Relaxed point defects in Y2BeS4 (Pnma)

Each is one defect in a periodic cell, named by the atoms that it adds and removes. Nearby atoms may have rearranged, and its site needn't be the most stable one. Unless it was free, the lattice is the bulk crystal's, which may come from another functional.

S in place of one Y atom (Be8S33Y15, charge -1), loosely relaxed in r2SCAN:
56
Lattice="0 7.8639 -6.0641 0 7.8639 6.0641 13.3284 0 0" pbc="T T T"
S 4.468 8.122 -4.633
S 1.226 5.912 -4.545
S 7.905 5.883 -4.512
S 0.714 9.705 -4.377
S 10.806 8.293 -4.094
Be 12.095 9.848 -3.551
Y 10.227 5.945 -3.019
Y 6.665 7.859 -3.028
Y 2.998 9.806 -3.03
Y 6.614 11.782 -2.979
Be 1.221 5.83 -2.494
S 2.243 4.138 -1.603
S 12.551 5.783 -1.633
S 2.214 7.564 -1.622
S 5.429 9.817 -1.553
S 2.122 12.025 -1.601
S 5.485 1.987 -1.527
S 8.868 4.16 -1.382
S 5.852 5.856 -1.402
S 12.163 9.964 -1.437
S 8.894 12.048 -1.445
S 8.794 7.557 -1.32
S 5.901 13.743 -1.304
Be 7.901 13.744 -0.55
Be 7.831 5.839 -0.537
Y 0.014 7.855 -0.103
Y 9.782 9.822 -0.089
Y 9.747 1.891 0.079
Y 0.132 3.813 0.078
Y 3.572 5.897 0.053
Y 0.006 11.939 0.116
Y 3.48 13.783 0.076
Be 5.503 9.837 0.542
Be 5.424 1.973 0.576
S 7.409 1.993 1.387
S 4.435 3.678 1.45
S 1.217 5.896 1.443
S 4.528 8.127 1.358
S 7.503 9.802 1.391
S 4.517 11.527 1.408
S 11.15 8.078 1.521
S 11.183 3.75 1.582
S 7.808 5.865 1.567
S 0.81 9.811 1.61
S 11.115 11.499 1.688
Be 12.155 9.755 2.356
Y 10.17 5.901 2.911
Y 6.702 11.775 3.02
Y 6.624 7.85 3.072
Y 3.141 9.792 3.067
Be 1.419 5.956 3.526
S 12.646 6.212 4.28
S 2.541 7.498 4.262
S 12.052 9.688 4.496
S 8.887 7.596 4.642
S 12.821 7.94 5.42

S in place of one Y atom (Be8S33Y15, charge -3), loosely relaxed in r2SCAN:
56
Lattice="0 7.8639 -6.0641 0 7.8639 6.0641 13.3284 0 0" pbc="T T T"
S 4.519 8.159 -4.617
S 1.298 5.86 -4.486
S 7.875 5.904 -4.516
S 10.947 8.23 -4.269
S 0.763 9.822 -4.315
Be 12.109 9.865 -3.581
Y 10.289 5.96 -3.086
Y 6.704 3.938 -3.018
Y 6.726 7.906 -3.043
Y 3.036 9.857 -3.015
Be 1.231 5.87 -2.457
S 2.241 4.158 -1.57
S 12.568 5.906 -1.598
S 2.233 7.62 -1.603
S 5.454 2.008 -1.532
S 12.101 2.06 -1.526
S 5.498 9.844 -1.542
S 2.312 12.051 -1.547
S 8.867 4.218 -1.407
S 5.9 5.925 -1.394
S 8.861 7.606 -1.36
S 12.124 9.891 -1.437
S 8.827 12.046 -1.388
S 5.839 13.736 -1.349
Be 7.825 13.779 -0.553
S 11.863 14.355 -0.648
Be 7.893 5.892 -0.527
Y 9.901 1.937 -0.057
Y 0.027 3.791 0.023
Y 3.596 5.906 0
Y 0.039 7.913 0.007
Y 9.817 9.825 -0.022
Y 13.238 12.055 0.016
Y 3.466 13.842 0.117
Be 5.488 2 0.575
Be 5.504 9.874 0.559
S 7.48 2.02 1.365
S 4.492 3.708 1.434
S 1.339 5.902 1.41
S 4.483 8.165 1.359
S 7.493 9.816 1.417
S 4.529 11.556 1.441
S 11.099 3.729 1.594
S 7.88 5.919 1.582
S 11.166 8.116 1.629
S 0.783 9.924 1.613
S 11.082 11.535 1.639
Be 12.124 9.875 2.504
Y 6.677 3.95 3.04
Y 6.586 7.85 3.049
Y 3.063 9.82 3.071
Y 10.275 5.961 3.165
Be 1.578 5.94 3.498
S 12.822 5.604 3.805
S 2.358 7.602 4.385
S 8.714 7.675 4.652

S in place of one Y atom (Be8S33Y15, charge -5), relaxed in r2SCAN:
56
Lattice="0 7.8639 -6.0641 0 7.8639 6.0641 13.3284 0 0" pbc="T T T"
S 1.254 5.928 -4.56
S 7.813 5.915 -4.456
S 4.522 8.082 -4.524
S 10.888 8.144 -4.275
S 0.598 9.781 -4.001
Be 11.945 9.801 -3.489
Y 6.473 4.015 -2.95
Y 10.232 5.907 -3.019
Y 2.954 9.794 -2.987
Y 6.669 7.899 -2.934
Be 1.295 5.887 -2.489
S 2.412 4.326 -1.668
S 12.571 5.701 -1.723
S 5.494 1.935 -1.467
S 5.467 9.9 -1.515
S 2.178 11.956 -1.518
S 8.747 4.21 -1.371
S 2.156 7.653 -1.426
S 12.01 9.836 -1.369
S 8.776 12.058 -1.377
S 8.812 7.588 -1.306
S 5.802 13.834 -1.299
S 5.756 5.972 -1.25
S 2.066 1.133 -0.679
Be 7.765 5.886 -0.499
Be 7.784 13.793 -0.499
Y 3.118 14.411 -0.317
Y 0.369 3.224 -0.233
Y 9.806 1.944 0.021
Y 13.154 7.713 -0.042
Y 9.733 9.852 -0.021
Y 0.008 11.94 0.061
Y 3.35 6.005 0.44
Be 5.422 1.945 0.64
Be 5.546 10.018 0.597
S 0.794 5.482 1.253
S 4.739 8.245 1.288
S 7.416 2.018 1.445
S 4.447 11.572 1.444
S 4.401 3.659 1.458
S 7.536 9.971 1.515
S 11.09 3.662 1.598
S 7.868 5.904 1.606
S 11.005 8.069 1.603
S 0.701 9.754 1.627
S 11.069 11.577 1.582
Be 12.04 9.806 2.444
Y 6.563 4.002 3.079
Y 10.332 5.808 3.06
S 2.766 6.876 3.103
Y 6.708 7.901 3.081
Y 3.071 9.664 3.079
Be 1.115 5.561 3.322
S 12.628 5.923 4.341
S 11.844 9.782 4.456
S 8.866 7.554 4.698

S in place of one Y atom (Be8S33Y15, charge -2, atomic moments summing to 0.7 μB), loosely relaxed in r2SCAN:
56
Lattice="0 7.8639 -6.0641 0 7.8639 6.0641 13.3284 0 0" pbc="T T T"
S 4.524 8.161 -4.622
S 1.297 5.87 -4.492
S 7.898 5.914 -4.52
S 11.009 8.201 -4.322
S 0.783 9.786 -4.339
Be 12.149 9.852 -3.588
Y 6.699 3.947 -3.027
Y 10.281 5.945 -3.047
Y 6.719 7.908 -3.039
Y 3.044 9.826 -3.016
Be 1.232 5.868 -2.453
S 2.242 4.165 -1.565
S 12.568 5.879 -1.595
S 2.222 7.608 -1.584
S 5.458 2.015 -1.527
S 12.09 1.977 -1.524
S 5.492 9.848 -1.541
S 12.141 9.916 -1.454
S 2.304 12.037 -1.545
S 8.861 4.226 -1.401
S 5.886 5.931 -1.394
S 8.865 7.624 -1.373
S 8.845 12.082 -1.407
S 5.848 13.746 -1.341
Be 7.835 13.8 -0.558
S 11.766 14.236 -0.563
Be 7.877 5.911 -0.542
Y 9.875 1.968 -0.058
Y 0.038 3.756 0.01
Y 3.589 5.907 0.029
Y 0.02 7.898 -0.006
Y 9.805 9.86 -0.047
Y 0.013 12.001 0.05
Y 3.496 13.838 0.133
Be 5.492 2.007 0.577
Be 5.502 9.876 0.556
S 7.487 2.024 1.373
S 4.482 3.704 1.443
S 4.473 8.169 1.361
S 7.494 9.822 1.406
S 4.523 11.555 1.441
S 1.289 5.877 1.45
S 11.131 3.731 1.62
S 7.855 5.925 1.565
S 11.138 8.144 1.603
S 0.783 9.896 1.626
S 11.112 11.563 1.625
Be 12.121 9.868 2.498
Y 6.662 3.953 3.046
Y 6.573 7.862 3.046
Y 10.189 5.99 3.06
Y 3.079 9.829 3.081
Be 1.654 5.904 3.507
S 12.766 5.794 3.841
S 2.373 7.578 4.383
S 8.727 7.698 4.638

S in place of one Y atom (Be8S33Y15, charge -4, atomic moments summing to 0.7 μB), loosely relaxed in r2SCAN:
56
Lattice="0 7.8639 -6.0641 0 7.8639 6.0641 13.3284 0 0" pbc="T T T"
S 1.213 5.876 -4.517
S 7.833 5.921 -4.486
S 4.525 8.12 -4.521
S 10.937 8.133 -4.311
S 0.702 9.773 -4.104
Be 12.011 9.769 -3.551
Y 6.527 4.014 -2.981
Y 10.239 5.909 -3.046
Y 6.693 7.9 -2.957
Y 3.006 9.81 -2.931
Be 1.247 5.863 -2.467
S 12.552 5.699 -1.668
S 2.361 4.279 -1.614
S 5.479 1.961 -1.48
S 2.155 7.62 -1.471
S 5.477 9.893 -1.509
S 2.157 11.964 -1.518
S 8.765 4.205 -1.387
S 12.05 9.824 -1.425
S 8.801 12.053 -1.403
S 5.767 5.967 -1.285
S 8.827 7.581 -1.331
S 5.811 13.822 -1.315
S 1.942 0.925 -0.691
Be 7.78 5.879 -0.519
Be 7.806 13.791 -0.532
Y 0.221 3.366 -0.191
Y 9.75 9.842 -0.054
Y 3.226 14.199 -0.123
Y 9.817 1.92 -0.003
Y 13.186 7.742 -0.026
Y 13.299 11.924 0.05
Y 3.408 5.979 0.325
Be 5.439 1.971 0.63
Be 5.499 10.009 0.597
S 0.912 5.574 1.315
S 4.616 8.254 1.329
S 7.432 2.024 1.427
S 4.433 11.62 1.437
S 4.404 3.677 1.469
S 11.169 3.659 1.549
S 7.501 9.941 1.465
S 7.853 5.911 1.581
S 11.018 8.074 1.582
S 0.717 9.766 1.63
S 11.056 11.561 1.576
Be 12.045 9.806 2.433
Y 10.319 5.814 3.02
Y 6.589 4.002 3.068
Y 6.679 7.897 3.064
Y 3.052 9.758 3.132
Be 1.072 5.618 3.41
S 2.62 7.053 3.445
S 12.568 5.915 4.359
S 11.857 9.785 4.444
S 8.856 7.563 4.656

S in place of one Be atom (Be7S33Y16, charge +2), loosely relaxed in r2SCAN:
56
Lattice="0 7.8639 -6.0641 0 7.8639 6.0641 13.3284 0 0" pbc="T T T"
Y 0.05 7.865 -6.039
S 4.578 8.091 -4.684
S 7.854 6.009 -4.521
S 11.135 8.12 -4.497
S 0.794 9.847 -4.402
Be 12.105 9.834 -3.622
Y 10.279 5.914 -3.117
Y 3.07 9.969 -2.97
Y 6.725 7.833 -2.734
Be 1.256 5.901 -2.467
S 12.564 5.897 -1.7
S 2.268 7.618 -1.67
S 2.223 4.189 -1.58
S 2.086 12.041 -1.597
S 8.899 4.152 -1.458
S 5.422 9.846 -1.498
S 12.098 9.859 -1.526
S 8.807 12.042 -1.452
S 5.466 1.988 -1.408
S 8.925 7.545 -1.356
S 5.837 13.805 -1.358
S 5.88 5.804 -1.343
Be 7.896 5.806 -0.553
Be 7.87 13.753 -0.584
Y 9.931 1.927 -0.209
Y 0.011 7.882 -0.081
Y 9.792 9.833 -0.068
Y 0.015 3.969 0.012
Y 13.219 11.84 0.004
Y 3.505 13.572 0.023
Y 3.529 5.905 0.123
S 6.148 0.826 0.159
Be 5.423 9.834 0.615
S 7.477 1.919 1.345
S 7.455 9.822 1.343
S 7.865 5.802 1.528
S 1.156 5.961 1.5
S 4.424 8.154 1.465
S 1.241 13.755 1.496
S 11.088 3.649 1.563
S 4.379 3.83 1.567
S 11.139 8.107 1.573
S 0.775 9.853 1.594
S 4.481 11.508 1.57
S 11.078 11.516 1.635
Be 12.117 9.793 2.437
Y 10.233 5.871 2.945
Y 6.683 7.798 2.881
Y 6.796 11.858 2.941
Y 6.516 3.978 3.059
Y 2.936 9.807 3.098
Be 1.162 5.94 3.591
S 12.503 5.962 4.41
S 2.253 7.573 4.503
S 12.244 9.822 4.532
S 8.821 7.613 4.593

S in place of one Be atom (Be7S33Y16, charge +4), loosely relaxed in r2SCAN:
56
Lattice="0 7.8639 -6.0641 0 7.8639 6.0641 13.3284 0 0" pbc="T T T"
Y 0.034 7.851 -6.029
S 4.465 8.229 -4.656
S 7.84 6.071 -4.51
S 11.076 8.145 -4.528
S 0.796 9.826 -4.378
Be 12.069 9.826 -3.635
Y 10.278 5.924 -3.129
Y 6.734 7.832 -2.756
Y 2.934 9.828 -2.784
Y 6.731 11.825 -2.752
Be 1.189 5.789 -2.506
S 12.547 5.829 -1.698
S 2.157 7.567 -1.693
S 2.155 12.092 -1.694
S 2.265 4.188 -1.556
S 8.858 4.161 -1.482
S 5.406 9.829 -1.484
S 12.072 9.826 -1.538
S 5.415 1.967 -1.419
S 5.87 5.811 -1.331
S 8.902 7.555 -1.34
S 8.898 12.101 -1.342
S 5.867 13.843 -1.329
Be 7.903 5.806 -0.542
Be 7.904 13.85 -0.542
Y 9.986 1.965 -0.313
Y 13.217 7.838 -0.06
Y 13.212 11.821 -0.062
Y 0.037 3.943 0.037
Y 3.505 6.081 -0.024
Y 9.8 9.826 -0.025
Y 3.502 13.581 -0.019
S 5.453 1.97 0.579
Be 5.429 9.83 0.65
S 7.377 1.963 1.293
S 4.465 3.567 1.414
S 7.448 9.829 1.383
S 11.079 3.648 1.539
S 1.257 5.953 1.473
S 4.454 8.145 1.536
S 0.77 9.829 1.507
S 4.462 11.515 1.541
S 1.253 13.712 1.472
S 7.838 5.714 1.554
S 11.116 8.119 1.623
S 11.113 11.535 1.627
Be 12.144 9.827 2.428
Y 10.273 5.865 2.934
Y 6.774 7.746 2.888
Y 6.777 11.907 2.889
Y 2.862 9.832 3.05
Be 1.191 6.01 3.559
S 12.546 5.97 4.362
S 2.265 7.609 4.515
S 12.312 9.826 4.515
S 8.86 7.632 4.582

S in place of one Be atom (Be7S33Y16, charge -2), loosely relaxed in r2SCAN:
56
Lattice="0 7.8639 -6.0641 0 7.8639 6.0641 13.3284 0 0" pbc="T T T"
S 7.848 5.907 -4.556
S 11.191 8.072 -4.51
S 0.791 9.829 -4.469
S 4.255 7.82 -4.421
S 8.443 9.826 -3.662
Be 12.128 9.825 -3.656
Y 6.613 7.896 -3.163
Y 10.167 5.894 -3.107
Y 3.133 9.831 -3.067
Be 1.157 5.951 -2.495
S 2.169 4.219 -1.675
S 12.473 5.896 -1.683
S 2.082 7.655 -1.595
S 5.433 9.832 -1.592
S 2.09 12.007 -1.598
S 12.066 1.962 -1.512
S 8.827 4.144 -1.484
S 12.066 9.827 -1.548
S 5.844 5.915 -1.409
S 8.838 7.507 -1.377
S 8.839 12.144 -1.384
S 5.848 13.733 -1.408
Be 7.825 5.829 -0.588
Be 7.826 13.819 -0.59
Y 13.326 3.935 -0.059
Y 9.695 9.824 -0.131
Y 9.694 1.961 -0.012
Y 3.519 5.903 0.036
Y 13.264 7.861 -0.011
Y 13.264 11.798 -0.012
Y 3.52 13.758 0.041
Be 5.43 9.831 0.505
S 7.023 1.969 0.839
S 7.426 9.827 1.322
S 4.42 8.138 1.35
S 4.425 11.524 1.359
S 1.11 5.911 1.469
S 7.844 5.878 1.51
S 1.111 13.753 1.468
S 11.185 3.718 1.56
S 4.258 3.982 1.65
S 11.057 8.139 1.578
S 11.055 11.518 1.58
S 0.743 9.83 1.652
Be 12.06 9.829 2.45
Y 6.617 3.894 2.904
Y 10.168 5.895 2.954
Y 6.572 7.88 3.019
Y 6.579 11.775 3.016
Y 3.123 9.833 3.072
Be 1.161 5.851 3.571
S 12.475 5.902 4.38
S 2.17 7.578 4.393
S 5.399 9.835 4.43
S 8.828 7.645 4.582
Y 0 7.862 6.005

S in place of one Be atom (Be7S33Y16, charge -4), loosely relaxed in r2SCAN:
56
Lattice="0 7.8639 -6.0641 0 7.8639 6.0641 13.3284 0 0" pbc="T T T"
S 7.844 5.953 -4.539
S 11.202 8.033 -4.48
S 0.808 9.825 -4.51
S 4.303 7.753 -4.366
Be 12.142 9.825 -3.665
Y 10.136 5.791 -3.092
Y 6.81 8.029 -3.132
Y 3.202 9.826 -3.146
Y 6.808 11.631 -3.134
S 8.836 9.837 -2.972
Be 1.163 5.953 -2.52
S 2.147 4.208 -1.699
S 12.479 5.893 -1.709
S 2.086 7.648 -1.614
S 5.393 9.833 -1.58
S 12.169 9.825 -1.57
S 2.096 12.009 -1.623
S 8.78 3.998 -1.491
S 5.855 5.909 -1.433
S 5.853 13.75 -1.431
S 8.887 7.291 -1.287
S 8.884 12.366 -1.29
Be 7.809 5.673 -0.573
Be 7.809 13.983 -0.574
Y 9.641 9.831 -0.404
Y 13.273 3.897 -0.102
Y 3.55 5.854 0.007
Y 13.262 7.859 -0.024
Y 13.267 11.796 -0.028
Y 3.543 13.808 0.011
Y 9.412 1.96 0.407
Be 5.426 9.83 0.486
S 6.847 1.963 0.901
S 4.396 8.117 1.296
S 7.425 9.831 1.25
S 4.395 11.542 1.298
S 1.108 5.883 1.437
S 1.105 13.777 1.438
S 7.839 5.84 1.527
S 11.03 8.156 1.506
S 11.032 11.502 1.508
S 11.2 3.755 1.587
S 0.707 9.826 1.628
S 4.305 4.041 1.698
Be 12.006 9.828 2.433
Y 10.138 5.996 2.97
Y 6.556 7.885 2.973
Y 3.098 9.83 2.984
Y 6.555 11.779 2.967
Be 1.168 5.843 3.542
S 5.328 9.836 4.262
S 12.482 5.896 4.352
S 2.144 7.589 4.369
S 12.013 9.827 4.54
S 8.781 7.794 4.577
Y 13.269 7.891 5.959

S in place of one Be atom (Be7S33Y16, charge +3, atomic moments summing to 0.7 μB), loosely relaxed in r2SCAN:
56
Lattice="0 7.8639 -6.0641 0 7.8639 6.0641 13.3284 0 0" pbc="T T T"
Y 0.023 7.858 -6.039
S 4.423 8.12 -4.565
S 7.851 6.033 -4.522
S 11.095 8.14 -4.508
S 0.802 9.827 -4.386
Be 12.089 9.827 -3.626
Y 10.264 5.912 -3.123
Y 6.714 7.832 -2.812
Y 2.961 9.828 -2.806
Y 6.717 11.824 -2.808
Be 1.188 5.816 -2.495
S 12.54 5.848 -1.684
S 2.162 7.573 -1.661
S 2.167 12.087 -1.663
S 2.241 4.179 -1.576
S 8.858 4.16 -1.477
S 5.415 9.832 -1.497
S 12.097 9.825 -1.528
S 8.895 7.56 -1.36
S 8.893 12.097 -1.361
S 5.867 5.813 -1.34
S 5.864 13.84 -1.339
Be 7.896 5.818 -0.554
Be 7.896 13.837 -0.555
Y 9.926 1.965 -0.246
Y 0.024 3.936 0.027
Y 3.508 6.026 -0.003
Y 13.244 7.844 -0.041
Y 9.8 9.826 -0.047
Y 13.244 11.814 -0.045
Y 3.504 13.64 0.006
S 5.466 1.962 0.555
Be 5.436 9.831 0.617
S 7.484 1.967 1.38
S 7.453 9.829 1.362
S 4.439 3.649 1.476
S 7.847 5.755 1.543
S 1.234 5.939 1.48
S 4.456 8.137 1.491
S 4.463 11.525 1.494
S 1.225 13.725 1.48
S 11.095 3.653 1.56
S 11.119 8.12 1.61
S 0.772 9.828 1.552
S 11.117 11.535 1.613
Be 12.13 9.827 2.436
Y 10.261 5.878 2.94
Y 6.754 7.776 2.903
Y 6.759 11.882 2.899
Y 2.927 9.833 3.041
Be 1.192 5.982 3.57
S 12.541 5.951 4.375
S 2.24 7.62 4.494
S 5.45 9.842 4.507
S 12.251 9.826 4.527
S 8.861 7.634 4.587

S in place of one Be atom (Be7S33Y16, charge +1, atomic moments summing to 0.7 μB), loosely relaxed in r2SCAN:
56
Lattice="0 7.8639 -6.0641 0 7.8639 6.0641 13.3284 0 0" pbc="T T T"
S 7.871 5.977 -4.508
S 4.554 8.011 -4.522
S 11.151 8.108 -4.486
S 7.588 9.753 -4.534
S 0.805 9.851 -4.413
Be 12.118 9.83 -3.624
Y 10.256 5.883 -3.112
Y 3.073 9.956 -2.958
Y 6.536 11.849 -2.986
Y 6.739 7.796 -2.727
Be 1.241 5.91 -2.475
S 12.554 5.908 -1.695
S 2.246 7.618 -1.658
S 2.204 4.194 -1.607
S 2.089 12.059 -1.605
S 8.876 4.118 -1.468
S 5.427 9.833 -1.523
S 12.111 9.858 -1.528
S 8.824 12.058 -1.43
S 5.886 5.778 -1.319
S 8.948 7.507 -1.327
S 5.852 13.827 -1.343
Be 7.872 13.781 -0.562
Be 7.898 5.769 -0.537
Y 9.894 1.924 -0.174
Y 0.016 7.889 -0.071
Y 9.795 9.829 -0.081
Y 0.045 0.015 0.009
Y 0.008 3.961 -0.006
Y 13.241 11.832 0.007
Y 3.504 13.646 -0.008
Y 3.532 5.871 0.112
S 6.096 0.942 0.375
Be 5.429 9.828 0.565
S 7.459 9.82 1.298
S 4.43 8.137 1.399
S 4.463 11.536 1.427
S 7.863 5.81 1.54
S 1.143 5.949 1.491
S 1.231 13.771 1.485
S 11.099 3.65 1.568
S 4.383 3.822 1.591
S 11.144 8.107 1.573
S 0.784 9.852 1.6
S 11.092 11.511 1.619
Be 12.128 9.795 2.431
Y 6.657 7.847 2.909
Y 6.718 11.811 2.936
Y 10.217 5.876 2.951
Y 3.035 9.841 3.058
Be 1.154 5.946 3.583
S 12.499 5.953 4.415
S 5.442 9.877 4.365
S 2.226 7.603 4.463
S 12.206 9.824 4.531
S 8.832 7.621 4.596

S in place of one Be atom (Be7S33Y16, charge -1, atomic moments summing to 0.6 μB), loosely relaxed in r2SCAN:
56
Lattice="0 7.8639 -6.0641 0 7.8639 6.0641 13.3284 0 0" pbc="T T T"
S 7.835 5.936 -4.548
S 11.172 8.08 -4.504
S 0.789 9.828 -4.466
S 4.298 7.867 -4.446
S 8.403 9.827 -3.709
Be 12.124 9.827 -3.657
Y 10.166 5.895 -3.116
Y 6.589 7.863 -3.075
Y 3.103 9.825 -3.053
Be 1.153 5.925 -2.499
S 2.173 4.214 -1.662
S 12.475 5.893 -1.691
S 2.1 7.639 -1.622
S 5.413 9.83 -1.575
S 12.067 9.827 -1.551
S 2.114 12.021 -1.624
S 8.824 4.148 -1.473
S 5.841 5.897 -1.384
S 8.839 7.528 -1.381
S 8.836 12.126 -1.38
S 5.84 13.761 -1.383
Be 7.832 5.835 -0.579
Be 7.83 13.819 -0.58
Y 13.321 3.931 -0.058
Y 9.718 9.824 -0.109
Y 9.722 1.963 -0.045
Y 3.506 5.926 0.022
Y 13.263 7.865 -0.02
Y 13.268 11.79 -0.025
Y 3.505 13.744 0.03
Be 5.42 9.83 0.523
S 6.992 1.968 0.838
S 7.424 9.827 1.317
S 4.417 8.129 1.361
S 4.42 11.53 1.359
S 1.133 5.91 1.465
S 7.834 5.859 1.518
S 1.127 13.747 1.465
S 11.171 3.714 1.56
S 4.303 3.924 1.611
S 11.067 8.132 1.585
S 0.752 9.829 1.638
S 11.068 11.527 1.578
Be 12.077 9.83 2.442
Y 10.166 5.892 2.949
Y 6.589 3.933 2.989
Y 6.583 7.879 3.004
Y 6.585 11.778 3.001
Y 3.115 9.833 3.071
Be 1.16 5.871 3.565
S 12.479 5.897 4.369
S 2.171 7.584 4.4
S 5.412 9.83 4.406
S 12.072 9.829 4.542
S 8.824 7.644 4.592
Y 13.319 7.861 6.004

S in place of one Be atom (Be7S33Y16, charge -3, atomic moments summing to 0.7 μB), relaxed in r2SCAN:
56
Lattice="0 7.8639 -6.0641 0 7.8639 6.0641 13.3284 0 0" pbc="T T T"
S 7.842 5.935 -4.545
S 11.211 8.044 -4.487
S 0.812 9.825 -4.512
S 4.305 7.795 -4.395
Be 12.156 9.825 -3.666
S 8.691 9.833 -3.204
Y 10.155 5.814 -3.115
Y 6.727 7.957 -3.12
Y 3.17 9.829 -3.103
Be 1.162 5.957 -2.507
S 2.161 4.214 -1.689
S 12.475 5.897 -1.702
S 2.083 7.655 -1.599
S 5.408 9.833 -1.577
S 12.133 9.825 -1.572
S 2.094 12.006 -1.605
S 11.99 1.961 -1.512
S 8.802 4.045 -1.487
S 5.846 5.895 -1.418
S 5.846 13.76 -1.417
S 8.865 7.344 -1.327
S 8.862 12.311 -1.333
Be 7.811 5.716 -0.575
Be 7.81 13.939 -0.576
Y 9.618 9.83 -0.423
Y 13.296 3.915 -0.095
Y 3.535 5.878 0.028
Y 13.255 7.858 -0.009
Y 13.26 11.797 -0.012
Y 3.533 13.785 0.03
Y 9.57 1.96 0.232
Be 5.432 9.831 0.5
S 6.945 1.964 0.912
S 4.406 8.132 1.334
S 7.437 9.83 1.267
S 4.407 11.528 1.338
S 1.109 5.893 1.452
S 7.839 5.856 1.52
S 11.002 8.165 1.494
S 11.005 11.492 1.497
S 1.11 13.769 1.452
S 11.208 3.744 1.58
S 4.306 4.001 1.671
S 0.706 9.826 1.665
Be 11.986 9.827 2.431
Y 6.724 3.838 2.941
Y 10.157 5.974 2.945
Y 6.572 7.887 2.987
Y 3.114 9.831 3.042
Y 6.572 11.774 2.982
Be 1.165 5.84 3.556
S 12.477 5.897 4.359
S 2.158 7.583 4.38
S 5.377 9.836 4.365
S 8.806 7.745 4.579
Y 13.293 7.876 5.967

Y in place of one S atom (Be8S31Y17, charge +1), loosely relaxed in r2SCAN:
56
Lattice="0 7.8639 -6.0641 0 7.8639 6.0641 13.3284 0 0" pbc="T T T"
Y 13.236 7.856 -5.993
S 4.496 8.119 -4.568
S 1.149 5.903 -4.506
S 7.84 5.935 -4.473
S 11.049 8.12 -4.366
S 0.766 9.834 -4.377
Be 12.094 9.832 -3.557
Y 6.507 4.015 -2.971
Y 10.161 5.902 -3.012
Y 6.67 7.928 -2.994
Y 6.673 11.731 -2.996
Y 3.096 9.833 -2.926
Be 1.164 5.898 -2.41
S 12.476 5.903 -1.61
S 2.188 7.592 -1.562
S 2.188 12.069 -1.56
S 12.08 1.964 -1.48
S 2.134 4.186 -1.521
S 12.155 9.831 -1.475
S 5.507 1.965 -1.411
S 5.462 9.83 -1.438
S 8.756 4.077 -1.324
S 5.804 5.976 -1.307
S 8.832 7.553 -1.328
S 8.834 12.103 -1.326
S 5.804 13.68 -1.306
Be 7.768 5.916 -0.51
Be 7.768 13.742 -0.51
Y 9.79 9.828 -0.16
Y 0.006 7.861 0.019
Y 0.004 11.802 0.02
Y 13.235 3.939 0.067
Y 3.503 5.876 0.142
Y 3.503 13.792 0.144
Y 9.252 1.963 0.525
Be 5.347 9.829 0.649
Be 5.518 1.964 0.714
S 4.5 3.676 1.493
S 4.386 8.147 1.497
S 7.522 9.827 1.533
S 4.388 11.512 1.493
S 1.148 5.894 1.558
S 7.84 5.861 1.592
S 0.906 9.833 1.645
S 11.047 3.677 1.692
S 11.13 8.149 1.678
S 11.125 11.508 1.674
Be 12.384 9.828 2.511
Y 10.16 5.888 3.052
Y 6.506 7.779 3.093
Y 3.102 9.834 3.282
Y 9.642 9.831 3.266
Be 1.164 5.9 3.655
S 12.475 5.893 4.454
S 2.132 7.611 4.539
S 8.756 7.716 4.735

Y in place of one S atom (Be8S31Y17, charge +3), loosely relaxed in r2SCAN:
56
Lattice="0 7.8639 -6.0641 0 7.8639 6.0641 13.3284 0 0" pbc="T T T"
Y 13.263 7.857 -6.012
S 4.489 8.128 -4.556
S 1.138 5.9 -4.516
S 7.846 5.969 -4.437
S 11.033 8.134 -4.384
S 0.751 9.831 -4.376
Be 12.107 9.826 -3.558
Y 6.514 4.004 -2.978
Y 10.215 5.927 -3.033
Y 6.621 7.908 -2.923
Y 3.058 9.835 -2.906
Y 6.628 11.751 -2.93
Be 1.178 5.886 -2.421
S 12.487 5.896 -1.619
S 2.202 7.58 -1.574
S 2.204 12.082 -1.572
S 12.114 1.963 -1.51
S 2.146 4.183 -1.525
S 12.151 9.828 -1.472
S 5.514 1.966 -1.43
S 5.441 9.833 -1.426
S 8.793 4.021 -1.313
S 5.833 5.924 -1.27
S 8.841 7.512 -1.322
S 8.841 12.151 -1.319
S 5.832 13.732 -1.273
Be 7.773 5.906 -0.446
Be 7.771 13.756 -0.446
Y 9.751 9.83 -0.291
Y 0.035 7.848 -0.007
Y 0.036 11.811 -0.005
Y 13.256 3.938 0.053
Y 3.491 5.875 0.14
Y 3.494 13.792 0.14
Be 5.277 1.967 0.623
Be 5.233 9.832 0.612
Y 9.199 1.957 0.694
S 4.494 3.671 1.509
S 1.135 5.897 1.547
S 4.399 8.14 1.498
S 4.402 11.523 1.5
S 7.85 5.831 1.627
S 11.098 8.172 1.637
S 0.913 9.828 1.615
S 7.612 9.828 1.557
S 11.101 11.485 1.638
S 11.028 3.653 1.685
Be 12.403 9.829 2.477
Y 10.22 5.864 3.03
Y 6.509 7.791 3.086
Y 3.08 9.833 3.263
Y 9.721 9.829 3.295
Be 1.18 5.911 3.642
S 12.49 5.898 4.444
S 2.148 7.613 4.535
S 8.79 7.772 4.753
